Relaxed point defects in CaGaAlSi (P-3m1)

Each is one defect in a periodic cell, named by the atoms that it adds and removes. Nearby atoms may have rearranged, and its site needn't be the most stable one. Unless it was free, the lattice is the bulk crystal's, which may come from another functional.

One Ca vacancy (Al14Ca13Ga14Si14), relaxed in r2SCAN:
55
Lattice="-2.0923 -10.8717 0 10.4613 3.6239 0 -4.1845 -7.2478 11.4715" pbc="T T T"
Ga -0.013 -9.667 0.018
Ga 2.091 -6.039 0.035
Ga 6.285 -6.046 0.02
Ga 0.001 -2.403 0.02
Ga 6.276 -1.208 0.025
Ca -0.009 -7.258 2.246
Ca 4.198 -7.248 2.246
Ca 2.086 -3.612 2.246
Ca 6.283 -3.642 2.243
Ca 4.162 0.002 2.243
Ca 8.378 0.015 2.242
Si -0.01 -9.662 4.055
Si 4.178 -9.663 4.084
Si -2.091 -6.038 4.083
Si 2.093 -6.039 4.103
Si 6.278 -6.043 4.056
Si 0 -2.408 4.05
Si 4.182 -2.42 4.085
Al -0.026 -12.062 4.757
Al -2.098 -8.482 4.76
Al 2.07 -8.466 4.816
Al 6.3 -8.444 4.757
Al 0 -4.808 4.814
Al 4.202 -4.842 4.819
Al 6.275 -1.209 4.798
Al -2.092 -13.301 6.623
Al 0.009 -9.653 6.626
Al 6.263 -6.03 6.628
Al 4.189 -9.657 6.655
Al -2.09 -6.049 6.655
Al 2.094 -6.038 6.673
Al 4.175 -2.416 6.657
Si -0.007 -12.075 7.361
Si 4.184 -12.08 7.385
Si -2.094 -8.46 7.372
Si 2.099 -8.454 7.412
Si 6.282 -8.452 7.361
Si -0.003 -4.838 7.406
Si 4.18 -4.825 7.42
Ca -4.18 -14.479 9.23
Ca -0.018 -14.48 9.236
Ca -2.092 -10.88 9.22
Ca 2.08 -10.871 9.231
Ca 0 -7.258 9.237
Ca 4.195 -7.254 9.237
Ca 6.283 -3.626 9.254
Ga -2.104 -15.706 11.464
Ga -4.183 -12.068 11.464
Ga 0.006 -12.086 11.464
Ga 4.182 -12.081 11.455
Ga -0.005 -9.665 11.467
Ga 4.186 -9.666 11.466
Ga -2.096 -8.454 11.46
Ga 2.091 -6.036 11.465
Ga 4.185 -4.831 11.455

One Ga vacancy (Al14Ca14Ga13Si14), relaxed in r2SCAN:
55
Lattice="-2.0923 -10.8717 0 10.4613 3.6239 0 -4.1845 -7.2478 11.4715" pbc="T T T"
Ga 2.033 -8.479 0.027
Ga -0.001 -4.899 0.02
Ga 4.242 -4.798 0.021
Ga 2.034 -1.174 0.014
Ga 6.326 -1.247 0.023
Ga 8.377 2.478 0.028
Ca -2.099 -10.898 2.232
Ca 0.025 -7.238 2.235
Ca 4.199 -7.234 2.226
Ca 2.095 -3.623 2.214
Ca 6.257 -3.603 2.235
Ca 4.162 0.005 2.226
Ca 8.375 -0.023 2.226
Si -0.009 -9.659 4.084
Si 4.184 -9.667 4.079
Si -2.094 -6.045 4.095
Si 2.098 -6.037 4.085
Si 6.281 -6.036 4.082
Si 0.002 -2.422 4.082
Si 4.183 -2.411 4.093
Al -0.003 -12.076 4.809
Al -2.095 -8.457 4.826
Al 2.091 -8.455 4.804
Al 6.278 -8.457 4.802
Al 0.002 -4.834 4.811
Al 4.188 -4.831 4.81
Al 6.277 -1.207 4.815
Al -2.09 -13.288 6.658
Al -0.007 -9.66 6.664
Al 4.184 -9.662 6.659
Al -2.09 -6.045 6.673
Al 2.094 -6.04 6.662
Al 6.281 -6.04 6.662
Al 4.183 -2.416 6.668
Si -0.001 -12.075 7.38
Si 4.186 -12.079 7.404
Si -2.096 -8.458 7.397
Si 2.087 -8.455 7.378
Si 6.279 -8.457 7.374
Si 0.004 -4.831 7.383
Si 4.186 -4.837 7.383
Ca -4.172 -14.495 9.239
Ca 0.008 -14.48 9.241
Ca 2.088 -10.86 9.239
Ca 4.193 -7.264 9.241
Ca -0.015 -7.249 9.245
Ca 6.269 -3.631 9.243
Ca -2.093 -10.874 9.258
Ga -4.337 -16.838 11.45
Ga 2.23 -13.19 11.444
Ga 4.199 -9.833 11.448
Ga 2.092 -6.04 11.439
Ga -2.035 -13.303 11.451
Ga -4.228 -9.705 11.453
Ga -0.013 -9.606 11.454

One Al vacancy (Al13Ca14Ga14Si14), relaxed in r2SCAN:
55
Lattice="-2.0923 -10.8717 0 10.4613 3.6239 0 -4.1845 -7.2478 11.4715" pbc="T T T"
Ga 0.001 -9.65 0.01
Ga 2.09 -6.038 -0.001
Ga -0.01 -2.415 0.024
Ga 4.196 -2.419 0.027
Ga 6.277 1.213 0.003
Ca 2.091 -3.628 2.241
Ca -2.099 -10.808 2.265
Ca -0.048 -7.266 2.272
Ca 4.188 -7.229 2.267
Ca 6.324 -3.654 2.272
Ca 4.178 0.005 2.266
Ca 8.375 -0.006 2.273
Si 4.183 -9.657 4.071
Si -0.025 -9.641 4.09
Si -2.099 -6.062 4.095
Si 2.043 -6.03 4.075
Si 6.303 -6.025 4.095
Si 4.202 -2.454 4.071
Si 0.029 -2.369 4.073
Al 0.057 -12.034 4.767
Al 2.069 -8.478 4.766
Al 6.263 -8.419 4.77
Al 4.189 -4.896 4.772
Al -0.065 -4.796 4.773
Al 6.309 -1.206 4.768
Al -2.086 -13.277 6.637
Al 4.184 -9.663 6.627
Al -0.07 -9.623 6.603
Al -2.093 -6.121 6.6
Al 2.08 -6.034 6.633
Al 6.349 -5.998 6.6
Al 4.187 -2.425 6.637
Si 0.007 -12.065 7.357
Si 4.193 -12.084 7.355
Si 2.082 -8.459 7.352
Si 6.275 -8.444 7.354
Si -0.016 -4.829 7.358
Si 4.191 -4.844 7.357
Si -2.089 -8.457 7.523
Ca -4.184 -14.497 9.195
Ca -0.001 -14.496 9.197
Ca -2.095 -10.892 9.226
Ca 2.086 -10.862 9.195
Ca 0.02 -7.233 9.225
Ca 4.188 -7.243 9.197
Ca 6.259 -3.616 9.219
Ga 4.182 -12.073 11.426
Ga -2.092 -8.452 11.389
Ga -2.093 -15.696 11.468
Ga 2.091 -13.285 11.451
Ga -4.187 -12.078 11.46
Ga 0.002 -12.079 11.455
Ga 4.183 -9.66 11.467
Ga 2.096 -8.452 11.466
Ga 4.182 -4.829 11.468

One Si vacancy (Al14Ca14Ga14Si13), relaxed in r2SCAN:
55
Lattice="-2.0923 -10.8717 0 10.4613 3.6239 0 -4.1845 -7.2478 11.4715" pbc="T T T"
Ga 2.097 -8.458 0.023
Ga 2.092 -6.047 0.003
Ga 6.272 -6.035 0.012
Ga 0.001 -4.839 0.008
Ga 4.182 -4.834 0.018
Ga 8.364 -4.829 0.002
Ga 8.369 -2.416 0.009
Ga 6.282 -1.206 0.011
Ga 6.285 1.211 0.005
Ga 8.37 2.418 0.023
Ca -2.086 -10.87 2.189
Ca -0.001 -7.254 2.198
Ca 4.189 -7.25 2.201
Ca 2.091 -3.617 2.184
Ca 6.278 -3.623 2.198
Ca 4.182 -0.001 2.183
Ca 8.369 0 2.193
Si 4.185 -9.666 4.096
Si -0.046 -9.64 4.116
Si -2.089 -6.097 4.127
Si 2.113 -6.04 4.079
Si 6.331 -6.011 4.127
Si -0.009 -2.43 4.07
Si 4.176 -2.397 4.069
Al -0.017 -12.087 4.811
Al 6.283 -8.461 4.816
Al 2.094 -8.448 4.814
Al 0.018 -4.844 4.812
Al 4.189 -4.812 4.81
Al 6.271 -1.212 4.815
Al -2.087 -8.458 5.063
Al -2.095 -13.305 6.637
Al 0.078 -9.71 6.63
Al 6.193 -6.092 6.631
Al 2.109 -6.035 6.638
Al -2.093 -5.941 6.632
Al 4.17 -2.405 6.636
Al 4.183 -9.665 6.65
Si -0.024 -12.093 7.382
Si 4.16 -12.086 7.386
Si 6.292 -8.476 7.385
Si 2.097 -8.436 7.384
Si 0.023 -4.844 7.385
Si 4.186 -4.805 7.383
Ca -4.181 -14.518 9.273
Ca 0.002 -14.497 9.277
Ca -2.094 -10.932 9.299
Ca 2.072 -10.864 9.272
Ca 0.055 -7.218 9.3
Ca 4.2 -7.236 9.272
Ca 6.223 -3.592 9.301
Ga -4.184 -16.911 11.419
Ga -4.183 -9.664 11.406
Ga 0 -9.662 11.408
Ga -2.092 -8.456 11.363
